Relaxed point defects in BaLa3MgAlO8 (Amm2)

Each is one defect in a periodic cell, named by the atoms that it adds and removes. Nearby atoms may have rearranged, and its site needn't be the most stable one. Unless it was free, the lattice is the bulk crystal's, which may come from another functional.

O in place of one La atom (Al6Ba6La17Mg6O49, charge -4, atomic moments summing to 0.9 μB), loosely relaxed in r2SCAN:
84
Lattice="-10.8633 0 0 -5.4316 8.2118 -6.4107 -5.4316 -8.2118 -6.4107" pbc="T T T"
O -17.627 -1.423 -11.016
O -14.943 -1.416 -10.995
Mg -19.008 0.028 -11.006
Mg -13.595 0.053 -11.043
O -17.673 1.531 -11.033
O -12.227 1.512 -10.986
O -12.197 -1.415 -10.944
O -9.534 -1.423 -10.915
O -14.989 1.495 -10.898
O -9.532 1.463 -10.827
La -13.594 -2.652 -9.211
La -16.327 0.039 -9.227
La -10.949 0.057 -9.225
La -13.556 2.8 -9.206
La -8.117 -2.556 -9.089
La -8.131 2.663 -9.149
O -10.911 -2.683 -8.961
O -16.224 -2.541 -9.018
O -16.403 2.756 -8.987
O -10.973 2.774 -8.979
O -7.944 0.036 -8.917
O -13.525 -0.005 -8.846
O -7.115 -4.551 -8.205
O -15.923 0.022 -6.976
O -11.241 0.069 -6.973
O -13.626 -2.759 -6.792
O -13.61 2.725 -6.816
O -8.171 3.113 -6.828
O -16.225 5.474 -6.765
O -8.313 -2.831 -6.697
O -10.783 5.476 -6.748
O -10.849 -5.342 -6.63
O -15.971 -5.422 -6.543
Ba -10.888 -8.157 -6.408
Ba -5.417 -8.162 -6.382
Ba -5.526 -2.601 -6.433
Ba -10.866 -2.537 -6.381
La -13.603 0.075 -6.37
Ba -10.867 2.683 -6.394
Ba -5.466 2.682 -6.415
La -13.588 -5.314 -6.275
La -8.25 -5.33 -6.339
La -13.595 5.492 -6.298
La -8.162 5.512 -6.342
Mg -8.148 2.709 -4.759
Mg -8.187 -2.614 -4.656
Al -5.421 -5.424 -4.557
O -6.778 -4.116 -4.558
O -4.109 1.284 -4.579
Al -10.892 -5.407 -4.539
O -12.222 -4.091 -4.472
Mg -13.603 -2.667 -4.515
O -4.138 -1.284 -4.458
O -12.226 -1.208 -4.471
Mg -13.607 2.765 -4.518
O -12.208 4.226 -4.538
O -9.518 4.195 -4.458
O -6.784 4.212 -4.502
O -4.114 4.197 -4.453
Al -10.862 5.506 -4.534
Al -5.43 5.497 -4.462
O -9.547 -4.114 -4.42
O -4.09 -4.12 -4.364
Al -5.441 0.033 -4.362
O -9.564 1.338 -4.411
O -12.21 1.373 -4.422
O -6.717 1.378 -4.39
O -6.737 -1.287 -4.347
Al -10.895 0.071 -4.284
O -9.636 -1.303 -4.217
La -8.133 0.041 -2.861
La -10.926 -2.767 -2.762
La -5.485 -2.765 -2.781
La -10.69 2.807 -2.753
La -5.537 2.818 -2.77
La -2.754 0.022 -2.736
O -5.395 0.077 -2.505
O -10.966 0.152 -2.449
O -2.628 -2.599 -2.303
O -3.253 2.402 -2.319
O -8.024 -2.857 -2.246
O -8.116 2.803 -2.227
O -8.168 -0.116 -0.44
O -2.724 -0.045 -0.366

O in place of one Mg atom (Al6Ba6La18Mg5O49, charge -2), relaxed in r2SCAN:
84
Lattice="-10.8633 0 0 -5.4316 8.2118 -6.4107 -5.4316 -8.2118 -6.4107" pbc="T T T"
Ba -21.693 0.017 -12.807
O -17.572 -1.543 -11.01
O -12.19 -1.452 -10.96
Mg -13.618 -0.019 -10.984
O -12.258 1.469 -10.994
O -14.943 -1.507 -10.921
O -17.59 1.513 -10.943
O -9.603 1.53 -10.911
O -9.482 -1.422 -10.825
O -14.997 1.43 -10.848
O -8.868 -0.807 -9.613
La -16.535 -0.012 -9.381
La -10.977 0.093 -9.275
La -8.111 -2.972 -9.223
La -13.539 -2.744 -9.206
La -13.612 2.769 -9.202
La -8.115 2.764 -9.22
O -10.971 -2.893 -9.047
O -16.402 -2.822 -8.985
O -11.022 2.786 -9.007
O -16.267 3.014 -9.028
O -13.477 -0.044 -8.789
O -7.457 0.763 -8.223
O -16.157 -5.491 -6.853
O -10.689 -5.525 -6.853
O -13.605 -2.55 -6.853
O -8.156 -2.574 -6.853
O -10.714 0.002 -6.88
O -13.623 2.551 -6.86
O -10.696 5.476 -6.936
O -8.249 3.123 -6.814
O -16.024 -0.058 -6.584
O -16.081 5.544 -6.573
Ba -16.274 -2.753 -6.457
Ba -10.883 -2.748 -6.502
Ba -16.342 2.686 -6.507
Ba -10.879 2.73 -6.466
La -13.629 -0.024 -6.411
La -8.213 5.449 -6.37
La -8.197 -5.578 -6.342
La -8.213 -0.093 -6.325
La -13.542 5.667 -6.312
La -13.638 -5.736 -6.243
Mg -8.161 -2.751 -4.67
Mg -13.57 -2.724 -4.667
O -6.806 1.276 -4.666
Mg -13.59 2.699 -4.741
Mg -8.174 2.739 -4.682
O -12.217 -4.162 -4.645
O -9.513 -4.173 -4.624
O -6.799 -4.178 -4.628
O -12.19 -1.29 -4.58
O -6.776 -1.322 -4.563
Al -5.416 -0.01 -4.596
O -12.21 1.271 -4.564
O -9.538 1.275 -4.556
O -12.195 4.124 -4.639
O -6.803 4.142 -4.591
Al -10.855 -5.419 -4.509
Al -5.471 -5.428 -4.481
O -4.127 -4.116 -4.477
O -9.57 -1.341 -4.454
Al -10.882 -0.009 -4.48
O -4.091 4.135 -4.527
Al -5.471 5.392 -4.542
O -4.085 -1.312 -4.391
O -4.108 1.314 -4.432
O -9.554 4.128 -4.425
Al -10.854 5.411 -4.433
La -5.486 -2.715 -2.865
La -8.107 0.014 -2.862
La -10.887 -2.722 -2.819
La -2.704 0.002 -2.812
La -10.871 2.676 -2.812
La -5.506 2.685 -2.841
O -10.926 0.032 -2.578
O -5.562 0.037 -2.612
O -8.071 -2.813 -2.324
O -2.451 -2.638 -2.314
O -8.039 2.636 -2.297
O -2.557 2.736 -2.298
O -8.173 -0.073 -0.595
O -2.762 0.112 -0.401
Ba -5.492 -0.02 -0.02

O in place of one Mg atom (Al6Ba6La18Mg5O49, charge -1, atomic moments summing to 0.9 μB), loosely relaxed in r2SCAN:
84
Lattice="-10.8633 0 0 -5.4316 8.2118 -6.4107 -5.4316 -8.2118 -6.4107" pbc="T T T"
O -12.182 -1.45 -10.969
Mg -13.622 -0.019 -11.017
O -17.594 1.51 -10.952
O -12.267 1.466 -10.992
O -17.578 -1.559 -10.948
O -14.942 -1.502 -10.914
O -9.416 -1.293 -10.877
O -14.996 1.432 -10.859
O -9.611 1.508 -10.885
O -8.892 -0.817 -9.708
La -16.486 0.007 -9.355
La -8.044 -3.004 -9.19
La -13.55 -2.741 -9.199
La -11.045 0.133 -9.244
La -8.118 2.739 -9.221
La -13.615 2.793 -9.197
O -10.904 -2.798 -9.085
O -16.347 -2.86 -8.967
O -11.033 2.779 -9.008
O -16.283 2.973 -9.024
O -13.483 -0.027 -8.786
O -7.558 0.642 -8.317
O -10.703 -5.51 -6.862
O -8.15 -2.562 -6.858
O -13.599 -2.536 -6.854
O -10.734 0.004 -6.878
O -10.73 5.472 -6.925
O -16.162 -5.497 -6.826
O -13.618 2.602 -6.846
O -8.221 3.081 -6.818
O -16.059 -0.035 -6.607
O -16.109 5.535 -6.552
Ba -10.878 -2.742 -6.514
Ba -16.33 2.706 -6.487
Ba -10.873 2.729 -6.465
Ba -16.279 -8.193 -6.415
Ba -16.272 -2.753 -6.444
La -13.634 -0.016 -6.396
La -8.231 5.439 -6.384
Ba -10.944 8.191 -6.412
La -8.21 -5.58 -6.336
La -8.191 -0.074 -6.306
La -13.513 5.617 -6.334
La -13.642 -5.742 -6.234
Mg -13.571 -2.726 -4.671
Mg -8.159 -2.747 -4.673
O -6.806 1.271 -4.652
Mg -13.579 2.71 -4.728
Mg -8.167 2.729 -4.682
O -12.217 -4.161 -4.637
O -9.521 -4.167 -4.617
O -6.804 -4.18 -4.63
O -12.189 -1.298 -4.572
O -6.77 -1.317 -4.554
Al -5.418 0.001 -4.582
O -12.217 1.265 -4.56
O -9.536 1.272 -4.551
O -12.167 4.106 -4.607
Al -5.503 5.374 -4.578
Al -10.859 -5.422 -4.511
Al -5.474 -5.434 -4.492
O -4.121 -4.128 -4.479
O -9.567 -1.337 -4.472
Al -10.885 -0.011 -4.48
O -9.528 4.132 -4.45
O -6.794 4.12 -4.549
O -4.046 4.219 -4.546
O -4.08 -1.295 -4.417
O -4.114 1.341 -4.433
Al -10.84 5.406 -4.419
La -5.482 -2.726 -2.87
La -10.899 -2.725 -2.84
La -8.114 -0.013 -2.849
La -2.713 -0.001 -2.801
La -10.833 2.672 -2.805
La -5.501 2.678 -2.825
O -10.922 0.028 -2.581
O -5.547 0.047 -2.604
O -8.076 -2.82 -2.329
O -2.483 -2.635 -2.318
O -8.052 2.617 -2.286
O -2.561 2.766 -2.302
O -8.189 -0.139 -0.593
O -2.769 0.109 -0.402

O in place of one Al atom (Al5Ba6La18Mg6O49, charge +1), loosely relaxed in r2SCAN:
84
Lattice="-10.8633 0 0 -5.4316 8.2118 -6.4107 -5.4316 -8.2118 -6.4107" pbc="T T T"
Mg -19.025 -0.003 -11.052
O -17.679 -1.499 -11.032
O -12.211 -1.444 -11.018
Mg -13.601 0.003 -11.046
O -12.211 1.448 -11.033
O -17.667 1.483 -10.983
O -14.984 -1.425 -10.93
O -9.546 -1.427 -10.926
O -14.98 1.43 -10.947
O -9.551 1.418 -10.888
La -16.321 0.001 -9.296
La -10.88 0.001 -9.308
La -13.556 -2.694 -9.206
La -8.118 -2.696 -9.211
La -13.557 2.694 -9.209
La -8.118 2.716 -9.216
O -16.352 -2.759 -9.044
O -10.948 -2.766 -9.011
O -16.334 2.779 -9.04
O -10.955 2.774 -9.007
O -13.513 0.024 -8.806
O -7.959 -0.04 -8.778
O -13.372 -5.178 -8.676
O -13.372 5.223 -8.666
O -10.517 -0.001 -7.079
O -16.102 -5.496 -6.863
O -16.118 0 -6.925
O -16.079 5.488 -6.871
O -8.165 -2.68 -6.846
O -13.565 -2.483 -6.754
O -8.164 2.614 -6.846
O -10.785 -5.445 -6.736
O -13.568 2.597 -6.746
O -10.777 5.434 -6.735
Ba -16.3 -2.726 -6.455
La -13.786 -0.001 -6.459
Ba -16.307 2.718 -6.451
La -13.611 -5.499 -6.357
La -8.205 -5.482 -6.35
Ba -10.845 -2.629 -6.413
La -8.268 0.004 -6.382
Ba -10.838 2.622 -6.412
La -13.607 5.385 -6.338
La -8.213 5.498 -6.349
Mg -8.102 -2.777 -4.657
Al -10.862 -5.458 -4.58
O -9.486 -4.214 -4.552
O -6.761 -4.211 -4.634
O -12.195 -4.101 -4.561
Mg -13.667 -2.771 -4.575
Mg -8.102 2.782 -4.645
O -9.489 4.218 -4.552
O -6.762 4.218 -4.65
Al -10.864 5.457 -4.58
Al -5.437 -5.484 -4.507
O -4.1 -4.211 -4.517
O -6.758 -1.295 -4.538
O -4.108 -1.297 -4.484
O -12.202 -1.127 -4.47
O -12.2 1.128 -4.476
O -6.755 1.301 -4.512
O -4.106 1.283 -4.494
Mg -13.668 2.757 -4.537
O -12.194 4.089 -4.546
O -4.105 4.196 -4.498
Al -5.435 5.483 -4.507
Al -5.456 -0.003 -4.414
O -9.461 -1.467 -4.226
O -11.373 -0.002 -4.195
O -9.46 1.471 -4.209
La -8.201 0.002 -2.901
La -10.778 -2.851 -2.836
La -5.497 -2.831 -2.783
La -10.778 2.849 -2.829
La -5.501 2.828 -2.775
La -2.968 -0.005 -2.672
O -11.188 0.001 -2.606
O -5.448 -0.011 -2.547
O -2.703 -2.715 -2.347
O -2.71 2.672 -2.348
O -8.218 0.151 -0.464
O -2.78 -0.034 -0.389
Ba -10.875 -0.004 -0.058
Ba -5.508 -0.002 -0.016

O in place of one Al atom (Al5Ba6La18Mg6O49, charge -1), loosely relaxed in r2SCAN:
84
Lattice="-10.8633 0 0 -5.4316 8.2118 -6.4107 -5.4316 -8.2118 -6.4107" pbc="T T T"
Ba -10.867 -0.015 -12.769
O -17.682 -1.535 -11.088
O -12.242 -1.474 -10.952
Mg -19.003 -0.01 -11.009
Mg -13.619 0.001 -11.032
O -17.656 1.486 -10.993
O -12.236 1.473 -10.989
O -9.536 -1.454 -10.863
O -14.996 -1.44 -10.914
O -14.985 1.451 -10.941
O -9.53 1.441 -10.823
La -16.34 0.002 -9.253
La -10.891 0.012 -9.316
La -13.579 -2.734 -9.193
La -8.095 -2.723 -9.193
La -13.571 2.732 -9.207
La -8.092 2.791 -9.213
O -10.981 -2.789 -8.975
O -16.417 -2.631 -8.999
O -16.386 2.711 -9
O -10.981 2.802 -8.993
O -7.861 -0.093 -8.786
O -13.546 0.064 -8.769
O -10.37 0.027 -7.195
O -16.143 0.013 -6.884
O -8.166 2.849 -6.854
O -10.693 5.413 -6.851
O -16.092 -5.5 -6.791
O -10.71 -5.436 -6.831
O -8.17 -2.901 -6.847
O -13.596 -2.502 -6.791
O -13.606 2.762 -6.781
O -16.051 5.483 -6.841
Ba -16.313 -2.754 -6.451
La -13.621 -5.548 -6.359
La -8.221 -5.472 -6.355
Ba -10.845 -2.64 -6.415
La -13.846 -0.004 -6.421
Ba -10.837 2.644 -6.418
Ba -5.464 2.749 -6.445
La -8.237 5.472 -6.354
La -8.275 0.013 -6.285
La -13.626 5.378 -6.343
O -11.663 -0.071 -5.039
O -6.767 -4.194 -4.598
O -12.191 -4.113 -4.577
Mg -8.108 -2.781 -4.643
Mg -13.641 -2.739 -4.636
O -6.762 -1.29 -4.561
Mg -13.647 2.732 -4.58
Mg -8.113 2.792 -4.612
O -6.763 4.203 -4.613
Al -5.438 -5.463 -4.483
Al -10.869 -5.44 -4.467
O -9.515 -4.191 -4.468
O -4.094 -4.181 -4.489
O -4.131 -1.297 -4.494
O -12.298 1.129 -4.524
O -6.764 1.3 -4.519
O -4.136 1.296 -4.507
O -12.177 4.073 -4.513
O -9.519 4.201 -4.464
O -9.438 -1.413 -4.447
O -12.275 -1.213 -4.382
Al -5.463 0 -4.394
O -9.436 1.413 -4.442
O -4.103 4.171 -4.443
Al -10.876 5.434 -4.448
Al -5.44 5.462 -4.441
La -8.327 -0.004 -2.881
La -5.486 -2.757 -2.809
La -10.775 -2.564 -2.839
La -10.806 2.489 -2.835
La -5.497 2.753 -2.792
La -2.798 -0.006 -2.669
O -5.418 -0.007 -2.541
O -2.607 -2.657 -2.361
O -10.833 0.057 -2.375
O -2.598 2.546 -2.363
O -7.988 -2.817 -2.282
O -7.986 2.9 -2.292
O -2.77 -0.051 -0.356
O -8.195 0.192 -0.405
Ba -5.485 -0.011 -0.015

O in place of one Al atom (Al5Ba6La18Mg6O49, charge -3), loosely relaxed in r2SCAN:
84
Lattice="-10.8633 0 0 -5.4316 8.2118 -6.4107 -5.4316 -8.2118 -6.4107" pbc="T T T"
Ba -10.858 -0.015 -12.789
Mg -18.997 -0.024 -11.058
Mg -13.59 -0.008 -11.059
O -17.638 -1.46 -11.004
O -14.96 -1.45 -10.969
O -17.634 1.433 -11.002
O -14.952 1.439 -11.033
O -12.24 1.465 -11.03
O -12.217 -1.464 -10.915
O -9.516 -1.463 -10.877
O -9.522 1.415 -10.909
La -10.858 0.005 -9.35
La -16.362 -0.005 -9.342
La -13.553 -2.748 -9.235
La -8.136 -2.741 -9.2
La -13.546 2.707 -9.229
La -8.17 2.686 -9.189
O -16.277 2.704 -9.052
O -10.93 -2.841 -8.976
O -16.287 -2.693 -9.025
O -10.926 2.725 -9.031
O -7.908 -0.037 -8.821
O -13.542 0.074 -8.842
O -13.532 -5.257 -8.666
O -8.543 5.052 -8.611
O -10.341 -0.056 -7.23
O -16.256 0.013 -6.976
O -8.147 -2.835 -6.813
O -13.566 -2.544 -6.821
O -8.093 2.559 -6.829
O -13.601 2.862 -6.831
O -16.251 -5.452 -6.667
O -10.866 -5.423 -6.72
O -10.915 5.434 -6.709
O -16.211 5.481 -6.714
La -13.936 -0.119 -6.52
Ba -16.297 2.722 -6.465
La -8.202 -5.381 -6.35
Ba -16.301 -2.736 -6.448
Ba -10.859 2.553 -6.394
La -13.532 5.429 -6.35
La -8.229 5.49 -6.362
La -13.557 -5.508 -6.309
Ba -10.904 -2.49 -6.305
La -8.207 0.039 -6.332
O -12.211 0.579 -5.243
Mg -13.657 2.798 -4.669
Mg -8.061 2.768 -4.683
Al -10.863 -5.474 -4.58
Al -5.439 -5.479 -4.621
O -12.226 -4.223 -4.564
O -9.494 -4.2 -4.55
O -6.756 -4.176 -4.552
O -4.093 -4.225 -4.593
Mg -8.071 -2.749 -4.622
O -4.061 1.266 -4.583
O -9.501 4.191 -4.579
O -6.773 4.201 -4.613
Al -5.436 5.463 -4.561
Mg -13.625 -2.811 -4.457
O -6.72 -1.266 -4.545
O -4.087 -1.323 -4.51
O -9.359 1.403 -4.5
O -12.238 4.201 -4.51
O -4.123 4.181 -4.518
Al -10.873 5.449 -4.543
O -9.425 -1.43 -4.369
O -6.669 1.344 -4.409
Al -5.411 0.002 -4.317
O -12.22 1.586 -4.221
O -12.277 -1.644 -3.754
La -8.348 0.018 -2.89
La -2.592 0.018 -2.861
La -10.691 -2.78 -2.825
La -5.45 -2.822 -2.753
La -10.658 2.644 -2.798
La -5.413 2.814 -2.754
O -5.29 -0.025 -2.522
O -8.013 -2.862 -2.289
O -10.635 0.408 -2.309
O -2.904 2.835 -2.268
O -2.694 -0.259 -0.453
O -8.142 0.047 -0.389
Ba -5.431 -0.01 -0.062

O in place of one Al atom (Al5Ba6La18Mg6O49, charge -2, atomic moments summing to 0.9 μB), relaxed in r2SCAN:
84
Lattice="-10.8633 0 0 -5.4316 8.2118 -6.4107 -5.4316 -8.2118 -6.4107" pbc="T T T"
Mg -18.999 -0.024 -11.067
Mg -13.587 -0.003 -11.066
O -17.649 -1.48 -11.02
O -14.962 -1.445 -10.959
O -17.632 1.429 -10.994
O -14.949 1.444 -11.031
O -12.226 1.459 -11.041
O -12.203 -1.452 -10.944
O -9.52 -1.453 -10.908
O -9.521 1.414 -10.906
La -10.854 0.005 -9.354
La -16.356 -0.007 -9.342
La -13.537 -2.72 -9.229
La -8.143 -2.729 -9.205
La -13.545 2.709 -9.228
La -8.162 2.7 -9.199
O -10.918 -2.814 -8.987
O -16.285 -2.733 -9.035
O -16.277 2.706 -9.048
O -10.919 2.739 -9.029
O -7.908 -0.067 -8.82
O -13.536 0.064 -8.835
O -13.526 -5.21 -8.667
O -8.496 5.09 -8.617
O -10.333 -0.039 -7.221
O -16.248 0.01 -6.974
O -8.151 -2.805 -6.816
O -13.562 -2.511 -6.809
O -8.113 2.516 -6.813
O -13.589 2.818 -6.815
O -16.219 -5.467 -6.708
O -10.863 -5.42 -6.723
O -10.901 5.421 -6.694
O -16.209 5.485 -6.726
La -13.929 -0.096 -6.51
Ba -16.295 2.721 -6.457
La -8.213 -5.381 -6.354
Ba -16.302 -2.733 -6.449
La -8.181 0.016 -6.371
Ba -10.848 2.554 -6.39
La -13.537 5.378 -6.351
La -8.22 5.491 -6.35
Ba -5.432 8.201 -6.404
La -13.551 -5.507 -6.32
Ba -10.89 -2.482 -6.306
O -12.167 0.602 -5.214
Mg -8.066 2.764 -4.664
Al -10.862 -5.472 -4.575
Al -5.434 -5.48 -4.615
O -12.224 -4.218 -4.558
O -9.499 -4.192 -4.55
O -6.757 -4.184 -4.576
O -4.091 -4.224 -4.596
Mg -8.077 -2.752 -4.618
O -4.065 1.261 -4.553
Mg -13.646 2.773 -4.6
O -9.488 4.195 -4.584
O -6.768 4.202 -4.617
Al -10.869 5.448 -4.571
Al -5.429 5.465 -4.58
Mg -13.627 -2.801 -4.519
O -6.733 -1.269 -4.543
O -4.105 -1.325 -4.511
O -12.212 4.158 -4.502
O -4.107 4.183 -4.529
O -6.688 1.333 -4.411
O -9.4 1.426 -4.36
O -9.421 -1.419 -4.323
Al -5.419 -0.004 -4.322
O -12.187 1.514 -4.145
O -12.281 -1.605 -3.848
La -8.277 0.009 -2.896
La -10.718 -2.768 -2.835
La -5.442 -2.84 -2.755
La -2.655 -0.03 -2.822
La -10.663 2.766 -2.794
La -5.42 2.841 -2.751
O -5.336 -0.056 -2.522
O -10.814 0.309 -2.351
O -7.996 -2.893 -2.283
O -2.906 2.842 -2.282
O -2.708 -0.25 -0.44
O -8.17 0.122 -0.425
Ba -5.441 -0.014 -0.057

Ba in place of one O atom (Al6Ba7La18Mg6O47, charge +2), loosely relaxed in r2SCAN:
84
Lattice="-10.8633 0 0 -5.4316 8.2118 -6.4107 -5.4316 -8.2118 -6.4107" pbc="T T T"
Mg -18.975 -0.003 -11.19
Mg -13.643 0.007 -11.198
O -12.243 -1.446 -11.126
O -9.519 -1.438 -11.123
O -12.24 1.448 -11.074
O -9.517 1.442 -11.086
O -17.647 -1.438 -10.928
O -14.968 -1.425 -10.93
O -17.641 1.424 -10.882
O -14.984 1.421 -10.901
La -10.885 -0.008 -9.846
La -16.325 -0.014 -9.291
La -13.506 -2.669 -9.197
La -8.248 -2.691 -9.166
La -8.223 2.642 -9.175
La -13.517 2.652 -9.179
O -16.274 -2.692 -8.961
O -10.883 -2.516 -9.031
O -10.879 2.499 -8.996
O -16.281 2.686 -8.928
O -13.44 0.014 -8.703
O -8.228 0.04 -8.688
Ba -10.829 -0.101 -6.96
O -10.993 -5.536 -6.881
O -10.898 5.457 -6.88
O -13.598 -2.843 -6.807
O -8.108 -2.844 -6.799
O -16.285 -0.023 -6.837
O -13.57 2.876 -6.792
O -8.135 2.905 -6.794
O -16.336 -5.431 -6.691
O -16.331 5.387 -6.693
La -13.539 -5.474 -6.379
La -8.189 -5.444 -6.375
Ba -10.873 -3.04 -6.442
Ba -16.293 -2.764 -6.416
La -13.862 -0.084 -6.373
Ba -16.276 2.711 -6.406
Ba -10.871 2.913 -6.402
La -13.548 5.372 -6.355
La -8.162 5.381 -6.371
La -7.833 -0.045 -6.34
O -9.566 -1.213 -4.819
O -12.196 -1.132 -4.722
Al -5.442 5.44 -4.68
Al -5.443 -5.45 -4.639
Mg -13.549 -2.745 -4.576
Mg -8.193 -2.74 -4.618
Mg -8.172 2.728 -4.565
O -12.195 -4.202 -4.455
O -9.537 -4.223 -4.491
O -6.76 -1.312 -4.499
O -4.12 -1.329 -4.509
O -9.614 1.296 -4.501
O -6.761 1.274 -4.513
O -4.072 1.258 -4.518
Mg -13.559 2.736 -4.454
O -12.192 4.199 -4.457
O -9.529 4.22 -4.499
O -6.773 4.171 -4.454
O -4.101 4.19 -4.503
Al -10.876 -5.514 -4.361
O -6.778 -4.181 -4.439
O -4.1 -4.189 -4.43
Al -5.427 -0.016 -4.382
Al -10.871 5.513 -4.412
Al -10.865 0.005 -4.137
O -12.13 1.357 -3.991
La -5.465 -2.77 -2.857
La -5.431 2.744 -2.841
La -10.79 2.929 -2.752
La -10.847 -2.88 -2.709
La -2.803 -0.055 -2.744
La -8.12 -0.041 -2.75
O -5.42 -0.019 -2.561
O -10.632 -0.463 -2.489
O -8.224 -2.664 -2.351
O -2.619 -2.618 -2.346
O -8.251 2.731 -2.348
O -2.955 2.904 -2.288
O -8.112 0.122 -0.448
O -2.754 0.142 -0.45
Ba -10.878 0.012 -0.165
Ba -5.444 -0.008 -0.04

Ba in place of one O atom (Al6Ba7La18Mg6O47, charge +3, atomic moments summing to 0.6 μB), loosely relaxed in r2SCAN:
84
Lattice="-10.8633 0 0 -5.4316 8.2118 -6.4107 -5.4316 -8.2118 -6.4107" pbc="T T T"
O -9.512 -1.444 -11.152
Mg -18.978 -0.002 -11.205
Mg -13.635 0.005 -11.209
O -12.245 -1.451 -11.148
O -12.245 1.459 -11.084
O -9.51 1.456 -11.118
O -17.649 -1.429 -10.906
O -14.961 -1.424 -10.912
O -14.979 1.406 -10.874
O -17.645 1.415 -10.842
La -10.874 0.004 -9.872
La -16.315 -0.021 -9.305
La -8.247 -2.681 -9.169
La -13.506 -2.65 -9.198
La -13.517 2.644 -9.183
La -8.238 2.646 -9.185
O -16.284 -2.703 -8.96
O -10.871 -2.436 -8.999
O -10.868 2.477 -8.99
O -16.266 2.701 -8.91
O -13.353 -0.009 -8.652
O -8.366 0.034 -8.631
Ba -10.83 -0.133 -7.007
O -11.022 -5.557 -6.897
O -16.293 -0.024 -6.851
O -10.884 5.453 -6.866
O -13.581 -2.817 -6.815
O -8.122 -2.783 -6.799
O -13.561 2.804 -6.772
O -8.149 2.914 -6.797
O -16.357 -5.422 -6.695
O -16.331 5.38 -6.693
La -13.545 -5.487 -6.389
La -8.168 -5.457 -6.378
Ba -10.871 -3.092 -6.421
Ba -16.292 -2.767 -6.417
Ba -5.425 2.72 -6.396
Ba -10.879 2.918 -6.387
La -8.172 5.381 -6.375
La -13.905 -0.034 -6.337
La -7.819 -0.043 -6.288
La -13.554 5.379 -6.344
O -9.568 -1.242 -4.831
O -12.191 -1.119 -4.797
Al -5.445 5.447 -4.69
Al -5.441 -5.442 -4.646
Mg -13.54 -2.738 -4.591
Mg -8.191 -2.746 -4.61
O -9.593 1.26 -4.608
Mg -8.177 2.729 -4.557
O -9.527 -4.244 -4.495
O -6.755 -1.31 -4.483
O -4.115 -1.317 -4.504
O -6.755 1.273 -4.498
O -4.082 1.263 -4.501
Mg -13.562 2.744 -4.467
O -12.201 4.212 -4.473
O -9.533 4.217 -4.494
O -4.106 4.199 -4.488
O -12.194 -4.212 -4.445
O -6.774 -4.179 -4.424
O -4.097 -4.182 -4.43
O -6.772 4.177 -4.416
Al -10.871 5.512 -4.413
Al -10.873 -5.524 -4.334
Al -5.426 -0.018 -4.34
Al -10.853 -0.003 -4.183
O -12.12 1.357 -4.082
La -5.452 -2.765 -2.851
La -5.414 2.733 -2.848
La -10.804 2.925 -2.753
La -10.843 -2.875 -2.704
La -8.123 -0.036 -2.74
La -2.778 -0.046 -2.74
O -10.654 -0.428 -2.517
O -5.412 -0.028 -2.537
O -2.605 -2.589 -2.352
O -8.299 2.674 -2.354
O -8.236 -2.672 -2.336
O -2.922 2.9 -2.291
O -8.105 0.112 -0.446
O -2.751 0.172 -0.449
Ba -10.879 0.017 -0.181
Ba -5.437 -0.016 -0.02

Ba in place of one La atom (Al6Ba7La17Mg6O48, charge -1), relaxed in r2SCAN:
84
Lattice="-10.8633 0 0 -5.4316 8.2118 -6.4107 -5.4316 -8.2118 -6.4107" pbc="T T T"
Ba -10.862 -0.01 -12.809
O -17.638 -1.455 -10.964
O -14.953 -1.454 -10.961
O -12.233 -1.503 -10.961
O -9.493 -1.504 -10.958
Mg -19.016 -0.003 -11.003
Mg -13.573 -0.003 -10.999
O -17.633 1.447 -10.962
O -14.956 1.446 -10.96
O -12.228 1.493 -10.958
O -9.498 1.492 -10.955
La -13.596 -2.752 -9.221
La -8.134 -2.752 -9.222
La -16.293 0 -9.239
La -13.592 2.747 -9.223
La -8.135 2.747 -9.223
Ba -10.86 -0.003 -9.114
O -10.867 -2.909 -9.013
O -16.299 -2.756 -9.029
O -16.297 2.755 -9.03
O -10.863 2.913 -9.017
O -13.726 0.016 -8.732
O -7.983 0.015 -8.726
O -16.292 -5.485 -6.854
O -16.281 5.471 -6.858
O -10.863 -5.483 -6.777
O -13.571 -2.585 -6.845
O -8.163 -2.584 -6.845
O -16.26 -0.004 -6.786
O -13.571 2.676 -6.843
O -8.163 2.671 -6.842
O -10.853 5.469 -6.78
Ba -16.298 -2.736 -6.46
O -10.804 -0.002 -6.48
Ba -16.297 2.727 -6.458
Ba -10.864 -2.734 -6.439
La -13.658 -0.017 -6.351
Ba -10.864 2.724 -6.439
La -13.587 -5.512 -6.337
La -8.145 -5.512 -6.337
La -8.121 -0.014 -6.343
La -13.589 5.46 -6.34
La -8.147 5.467 -6.337
O -12.21 -4.178 -4.558
O -9.517 -4.178 -4.557
O -6.777 -4.164 -4.597
O -4.085 -4.164 -4.598
Mg -13.586 -2.73 -4.629
Mg -8.142 -2.731 -4.625
Mg -13.586 2.726 -4.63
Mg -8.143 2.727 -4.626
O -12.208 4.172 -4.553
O -9.521 4.172 -4.552
O -6.775 4.158 -4.591
O -4.09 4.155 -4.586
Al -10.862 -5.472 -4.538
Al -5.431 -5.45 -4.503
O -12.215 -1.311 -4.465
O -6.769 -1.293 -4.514
O -4.099 -1.296 -4.5
Al -10.861 -0.002 -4.543
Al -5.434 -0.002 -4.454
O -12.218 1.306 -4.473
O -6.772 1.287 -4.519
O -4.096 1.289 -4.507
Al -5.432 5.444 -4.494
Al -10.864 5.468 -4.533
O -9.514 -1.317 -4.428
O -9.511 1.312 -4.435
La -5.431 -2.758 -2.806
La -10.866 -2.719 -2.831
La -8.163 -0.002 -2.797
La -2.694 0 -2.802
La -10.866 2.711 -2.832
La -5.433 2.753 -2.804
O -10.89 0.008 -2.561
O -5.449 0.007 -2.571
O -8.098 -2.793 -2.309
O -2.732 -2.789 -2.312
O -8.108 2.808 -2.309
O -2.734 2.799 -2.312
O -8.156 0.042 -0.416
O -2.709 0.043 -0.417
Ba -5.43 -0.01 -0.03
